Relaxed crystal structures

RbPbIO6 (P6322), relaxed in r2SCAN+rVV10:
{"group": "P6_322", "cell": {"a": 5.455, "c": 12.26}, "sites": [["Rb", "2a", 0, 0, 0], ["Pb", "2c", "1/3", "2/3", 0.25], ["I", "2d", "1/3", "2/3", 0.75], ["O", "12i", 0.0387, 0.3989, 0.8404]]}

Pb2O3 (Pmn21), relaxed in r2SCAN+rVV10:
{"group": "Pmn2_1", "cell": {"a": 3.464, "b": 9.72, "c": 5.01}, "sites": [["Pb", "2a", 0, 0.1239, 0], ["Pb", "2a", 0, 0.6255, -0.0103], ["O", "2a", 0, 0.2655, 0.3272], ["O", "2a", 0, 0.984, 0.6719], ["O", "2a", 0, 0.76, 0.3427]]}

Pb29O50 (C2/m), relaxed in r2SCAN+rVV10:
{"group": "C2/m", "cell": {"a": 51.127, "b": 3.431, "c": 14.911, "beta": 94.83}, "sites": [["Pb", "2a", 0, 0, 0], ["Pb", "4i", 0.0002, 0, 0.3368], ["Pb", "4i", 0.5479, 0, 0.1836], ["Pb", "4i", 0.549, 0, 0.5149], ["Pb", "4i", 0.5478, 0, 0.8433], ["Pb", "4i", 0.0944, 0, 0.0265], ["Pb", "4i", 0.0973, 0, 0.3633], ["Pb", "4i", 0.0976, 0, 0.6937], ["Pb", "4i", 0.6429, 0, 0.2031], ["Pb", "4i", 0.6474, 0, 0.5425], ["Pb", "4i", 0.6435, 0, 0.88], ["Pb", "4i", 0.1937, 0, 0.0596], ["Pb", "4i", 0.1938, 0, 0.3759], ["Pb", "4i", 0.194, 0, 0.7381], ["Pb", "4i", 0.7303, 0, 0.5715], ["O", "4i", 0.0303, 0, 0.1102], ["O", "4i", 0.0315, 0, 0.4421], ["O", "4i", 0.0305, 0, 0.771], ["O", "4i", 0.5175, 0, 0.2739], ["O", "4i", 0.5178, 0, 0.6019], ["O", "4i", 0.5178, 0, 0.9372], ["O", "4i", 0.5781, 0, 0.0916], ["O", "4i", 0.5805, 0, 0.4283], ["O", "4i", 0.5795, 0, 0.7554], ["O", "4i", 0.0659, 0, 0.2563], ["O", "4i", 0.067, 0, 0.5866], ["O", "4i", 0.065, 0, 0.9167], ["O", "4i", 0.1265, 0, 0.1283], ["O", "4i", 0.1302, 0, 0.4669], ["O", "4i", 0.1279, 0, 0.8023], ["O", "4i", 0.6135, 0, 0.2976], ["O", "4i", 0.6165, 0, 0.6332], ["O", "4i", 0.6123, 0, 0.9646], ["O", "4i", 0.6774, 0, 0.1283], ["O", "4i", 0.681, 0, 0.4597], ["O", "4i", 0.6766, 0, 0.8004], ["O", "4i", 0.1597, 0, 0.2779], ["O", "4i", 0.1663, 0, 0.616], ["O", "4i", 0.1619, 0, 0.953], ["O", "4i", 0.741, 0, 0.4281]]}

Pb29O50 (Pm), no spin, relaxed in r2SCAN+rVV10:
{"group": "Pm", "cell": {"a": 19.479, "b": 3.433, "c": 19.783, "beta": 93.38}, "sites": [["Pb", "1a", 0, 0, 0], ["Pb", "1a", -0.0016, 0, 0.2523], ["Pb", "1a", -0.0016, 0, 0.5046], ["Pb", "1a", 0.0037, 0, 0.7507], ["Pb", "1b", 0.1244, 0.5, 0.1338], ["Pb", "1b", 0.1234, 0.5, 0.3869], ["Pb", "1b", 0.1305, 0.5, 0.6329], ["Pb", "1b", 0.1289, 0.5, 0.884], ["Pb", "1b", 0.8729, 0.5, 0.1185], ["Pb", "1b", 0.8724, 0.5, 0.3707], ["Pb", "1b", 0.8731, 0.5, 0.6228], ["Pb", "1b", 0.875, 0.5, 0.8663], ["Pb", "1a", 0.2535, 0, 0.0173], ["Pb", "1a", 0.2467, 0, 0.2686], ["Pb", "1a", 0.2567, 0, 0.5136], ["Pb", "1a", 0.2571, 0, 0.7664], ["Pb", "1a", 0.746, 0, 0.237], ["Pb", "1a", 0.7474, 0, 0.4906], ["Pb", "1a", 0.7443, 0, 0.7377], ["Pb", "1a", 0.7491, 0, 0.9836], ["Pb", "1b", 0.3738, 0.5, 0.1548], ["Pb", "1b", 0.3846, 0.5, 0.3936], ["Pb", "1b", 0.3855, 0.5, 0.6488], ["Pb", "1b", 0.3837, 0.5, 0.9039], ["Pb", "1b", 0.619, 0.5, 0.0975], ["Pb", "1b", 0.6197, 0.5, 0.3575], ["Pb", "1b", 0.615, 0.5, 0.6036], ["Pb", "1b", 0.6151, 0.5, 0.8538], ["Pb", "1a", 0.5143, 0, 0.2161], ["O", "1a", 0.0741, 0, 0.1776], ["O", "1a", 0.0768, 0, 0.4335], ["O", "1a", 0.0836, 0, 0.681], ["O", "1a", 0.0804, 0, 0.9299], ["O", "1a", 0.921, 0, 0.0717], ["O", "1a", 0.9197, 0, 0.3239], ["O", "1a", 0.9184, 0, 0.5741], ["O", "1a", 0.9219, 0, 0.8193], ["O", "1b", 0.0487, 0.5, 0.0513], ["O", "1b", 0.0462, 0.5, 0.3044], ["O", "1b", 0.0475, 0.5, 0.556], ["O", "1b", 0.0502, 0.5, 0.8035], ["O", "1b", 0.9491, 0.5, 0.201], ["O", "1b", 0.9508, 0.5, 0.4519], ["O", "1b", 0.9553, 0.5, 0.6991], ["O", "1b", 0.9531, 0.5, 0.9475], ["O", "1b", 0.1977, 0.5, 0.2177], ["O", "1b", 0.2072, 0.5, 0.4625], ["O", "1b", 0.2103, 0.5, 0.7129], ["O", "1b", 0.2062, 0.5, 0.9661], ["O", "1b", 0.7935, 0.5, 0.0386], ["O", "1b", 0.7931, 0.5, 0.29], ["O", "1b", 0.7917, 0.5, 0.5451], ["O", "1b", 0.7904, 0.5, 0.7917], ["O", "1a", 0.1768, 0, 0.0903], ["O", "1a", 0.1709, 0, 0.3409], ["O", "1a", 0.1781, 0, 0.5862], ["O", "1a", 0.1788, 0, 0.839], ["O", "1a", 0.8225, 0, 0.1633], ["O", "1a", 0.8243, 0, 0.4177], ["O", "1a", 0.8257, 0, 0.6697], ["O", "1a", 0.8283, 0, 0.9141], ["O", "1a", 0.3208, 0, 0.1932], ["O", "1a", 0.3392, 0, 0.4454], ["O", "1a", 0.3401, 0, 0.6985], ["O", "1a", 0.3329, 0, 0.947], ["O", "1a", 0.6648, 0, 0.0492], ["O", "1a", 0.6663, 0, 0.3087], ["O", "1a", 0.6602, 0, 0.5534], ["O", "1a", 0.6582, 0, 0.8015], ["O", "1b", 0.3088, 0.5, 0.065], ["O", "1b", 0.2989, 0.5, 0.317], ["O", "1b", 0.3061, 0.5, 0.5659], ["O", "1b", 0.3078, 0.5, 0.8173], ["O", "1b", 0.6935, 0.5, 0.1862], ["O", "1b", 0.6988, 0.5, 0.4384], ["O", "1b", 0.6963, 0.5, 0.6845], ["O", "1b", 0.6992, 0.5, 0.9318], ["O", "1b", 0.4491, 0.5, 0.2439], ["O", "1a", 0.4397, 0, 0.1262]]}

Pb25O42 (Cm), no spin, relaxed in r2SCAN+rVV10:
{"group": "Am", "cell": {"a": 19.822, "b": 3.439, "c": 33.155, "beta": 86.13}, "sites": [["Pb", "2a", 0, 0, 0], ["Pb", "2a", 0.252, 0, 0.9997], ["Pb", "2a", 0.5089, 0, 1.0035], ["Pb", "2a", 0.7494, 0, 0.004], ["Pb", "2a", 0.1179, 0, 0.5732], ["Pb", "2a", 0.3712, 0, 0.5737], ["Pb", "2a", 0.6197, 0, 0.5806], ["Pb", "2a", 0.869, 0, 0.5765], ["Pb", "2a", 0.1342, 0, 0.4246], ["Pb", "2a", 0.3922, 0, 0.4306], ["Pb", "2a", 0.638, 0, 0.4271], ["Pb", "2a", 0.8797, 0, 0.4281], ["Pb", "2a", 0.9866, 0, 0.1495], ["Pb", "2a", 0.2366, 0, 0.1452], ["Pb", "2a", 0.4814, 0, 0.1522], ["Pb", "2a", 0.7383, 0, 0.1538], ["Pb", "2a", 0.2815, 0, 0.8544], ["Pb", "2a", 0.5225, 0, 0.8515], ["Pb", "2a", 0.7694, 0, 0.8496], ["Pb", "2a", 0.0103, 0, 0.8509], ["Pb", "2a", 0.1087, 0, 0.7199], ["Pb", "2a", 0.3441, 0, 0.7261], ["Pb", "2a", 0.6021, 0, 0.7274], ["Pb", "2a", 0.8607, 0, 0.7274], ["Pb", "2a", 0.1616, 0, 0.3003], ["O", "2a", 0.1668, 0, 0.043], ["O", "2a", 0.4245, 0, 0.047], ["O", "2a", 0.6721, 0, 0.052], ["O", "2a", 0.9203, 0, 0.0477], ["O", "2a", 0.0804, 0, 0.9524], ["O", "2a", 0.3367, 0, 0.9562], ["O", "2a", 0.5837, 0, 0.954], ["O", "2a", 0.8261, 0, 0.955], ["O", "2a", 0.0456, 0, 0.5283], ["O", "2a", 0.2975, 0, 0.5286], ["O", "2a", 0.5535, 0, 0.5319], ["O", "2a", 0.7977, 0, 0.5308], ["O", "2a", 0.2084, 0, 0.4693], ["O", "2a", 0.4626, 0, 0.4756], ["O", "2a", 0.7035, 0, 0.4758], ["O", "2a", 0.9528, 0, 0.4729], ["O", "2a", 0.1935, 0, 0.6154], ["O", "2a", 0.438, 0, 0.6224], ["O", "2a", 0.691, 0, 0.6262], ["O", "2a", 0.9423, 0, 0.6214], ["O", "2a", 0.0646, 0, 0.3762], ["O", "2a", 0.3255, 0, 0.3826], ["O", "2a", 0.575, 0, 0.3764], ["O", "2a", 0.82, 0, 0.3758], ["O", "2a", 0.0685, 0, 0.1043], ["O", "2a", 0.32, 0, 0.1018], ["O", "2a", 0.5667, 0, 0.1081], ["O", "2a", 0.8191, 0, 0.1069], ["O", "2a", 0.1864, 0, 0.8942], ["O", "2a", 0.4433, 0, 0.9005], ["O", "2a", 0.6912, 0, 0.8991], ["O", "2a", 0.9332, 0, 0.9004], ["O", "2a", 0.1498, 0, 0.187], ["O", "2a", 0.4012, 0, 0.1995], ["O", "2a", 0.6572, 0, 0.2008], ["O", "2a", 0.906, 0, 0.1958], ["O", "2a", 0.025, 0, 0.6833], ["O", "2a", 0.278, 0, 0.6759], ["O", "2a", 0.5266, 0, 0.682], ["O", "2a", 0.7809, 0, 0.6845], ["O", "2a", 0.1921, 0, 0.76], ["O", "2a", 0.075, 0, 0.2603]]}
